Relaxed crystal structures

BeAl2SnO6 (Pnma), relaxed in HSE06:
{"group": "Pbnm", "cell": {"a": 4.52, "b": 9.909, "c": 8.215}, "sites": [["Al", "8d", 0.9935, 0.6279, 0.4309], ["Sn", "4c", 0.9906, 0.9063, 0.25], ["Be", "4c", 0.429, 0.7149, 0.25], ["O", "4c", 0.7799, 0.71, 0.25], ["O", "4c", 0.2516, 0.5727, 0.25], ["O", "8d", 0.2576, 0.7867, 0.0923], ["O", "8d", 0.7179, 0.9677, 0.0762]]}

BeSn(BO3)2 (R-3), relaxed in HSE06:
{"group": "R-3", "cell": {"a": 4.54, "c": 14.162}, "sites": [["Be", "3a", 0, 0, 0], ["Sn", "3b", 0, 0, 0.5], ["B", "6c", 0, 0, 0.2564], ["O", "18f", 0.0207, 0.3123, 0.7457]]}

HfSnGeO6 (Pna21), relaxed in r2SCAN:
{"group": "Pna2_1", "cell": {"a": 5.064, "b": 5.526, "c": 14.118}, "sites": [["Hf", "4a", 0.2729, 0.9397, 0], ["Sn", "4a", 0.7876, 0.0723, 0.1777], ["Ge", "4a", 0.7334, 0.0955, 0.8381], ["O", "4a", 0.4623, 0.1509, 0.0979], ["O", "4a", 0.9463, 0.8486, 0.0791], ["O", "4a", 0.5896, 0.8514, 0.2673], ["O", "4a", 0.0465, 0.1576, 0.9105], ["O", "4a", 0.6068, 0.8661, 0.9215], ["O", "4a", 0.8744, 0.875, 0.7542]]}

Hf2SnO6 (P21/c), relaxed in r2SCAN:
{"group": "P2_1/c", "cell": {"a": 15.457, "b": 5.045, "c": 5.432, "beta": 96.43}, "sites": [["Hf", "4e", 0.0901, 0.0363, 0.1967], ["Hf", "4e", 0.2411, 0.9691, 0.7614], ["Sn", "4e", 0.4183, 0.0176, 0.1626], ["O", "4e", 0.0194, 0.3045, 0.3667], ["O", "4e", 0.1489, 0.7498, 0.4432], ["O", "4e", 0.1814, 0.2453, 0.509], ["O", "4e", 0.3079, 0.6976, 0.591], ["O", "4e", 0.3536, 0.2931, 0.3482], ["O", "4e", 0.4754, 0.7375, 0.4059]]}

ThHfSnO6 (Pna21), relaxed in r2SCAN:
{"group": "Pna2_1", "cell": {"a": 5.444, "b": 5.729, "c": 15.252}, "sites": [["Th", "4a", 0.2421, 0.9744, 0], ["Sn", "4a", 0.8111, 0.0819, 0.1707], ["Hf", "4a", 0.6781, 0.0742, 0.8286], ["O", "4a", 0.5208, 0.1873, 0.0912], ["O", "4a", 0.9157, 0.8379, 0.0825], ["O", "4a", 0.6542, 0.8727, 0.2608], ["O", "4a", -0.0393, 0.1917, 0.9084], ["O", "4a", 0.5689, 0.8351, 0.9165], ["O", "4a", 0.8544, 0.8684, 0.7388]]}

Hf7Sn3O20 (P2/c), relaxed in HSE06:
{"group": "P2/c", "cell": {"a": 24.289, "b": 5.735, "c": 5.232, "beta": 89.77}, "sites": [["Sn", "2e", 0, 0.1665, 0.25], ["Hf", "4g", 0.0993, 0.3252, 0.738], ["Hf", "4g", 0.2003, 0.1748, 0.2361], ["Sn", "4g", 0.2996, 0.3335, 0.7445], ["Hf", "4g", 0.399, 0.1751, 0.2529], ["Hf", "2f", 0.5, 0.6763, 0.25], ["O", "4g", 0.0542, 0.3901, 0.4098], ["O", "4g", 0.0451, 0.107, 0.9208], ["O", "4g", 0.1553, 0.1079, 0.5664], ["O", "4g", 0.1444, 0.3921, 0.0666], ["O", "4g", 0.2546, 0.393, 0.4169], ["O", "4g", 0.2454, 0.1099, 0.9063], ["O", "4g", 0.354, 0.1101, 0.583], ["O", "4g", 0.3447, 0.393, 0.0719], ["O", "4g", 0.4549, 0.3917, 0.4217], ["O", "4g", 0.4443, 0.107, 0.9237]]}

SnGe2O6 (Pbcn), relaxed in HSE06:
{"group": "Pbcn", "cell": {"a": 13.395, "b": 5.443, "c": 4.902}, "sites": [["Sn", "4c", 0, 0.1806, 0.25], ["Ge", "8d", 0.1715, 0.3452, 0.7725], ["O", "8d", 0.0965, 0.405, 0.4538], ["O", "8d", 0.0825, 0.1179, 0.9122], ["O", "8d", 0.2558, 0.1206, 0.6038]]}

Hf6Sn3SiO20 (P2/c), relaxed in HSE06:
{"group": "P2/c", "cell": {"a": 24.13, "b": 5.61, "c": 5.132, "beta": 88.92}, "sites": [["Sn", "2e", 0, 0.175, 0.25], ["Hf", "4g", 0.1023, 0.3145, 0.7269], ["Hf", "4g", 0.2062, 0.186, 0.2181], ["Sn", "4g", 0.3083, 0.3249, 0.724], ["Hf", "4g", 0.4107, 0.1792, 0.2194], ["Si", "2f", 0.5, 0.6397, 0.25], ["O", "4g", 0.056, 0.396, 0.4049], ["O", "4g", 0.0465, 0.1014, 0.9203], ["O", "4g", 0.1598, 0.1007, 0.5471], ["O", "4g", 0.1486, 0.399, 0.0482], ["O", "4g", 0.2615, 0.4, 0.4052], ["O", "4g", 0.2525, 0.1029, 0.8878], ["O", "4g", 0.364, 0.1031, 0.5501], ["O", "4g", 0.353, 0.3911, 0.054], ["O", "4g", 0.4616, 0.4028, 0.4346], ["O", "4g", 0.4542, 0.1425, 0.8696]]}
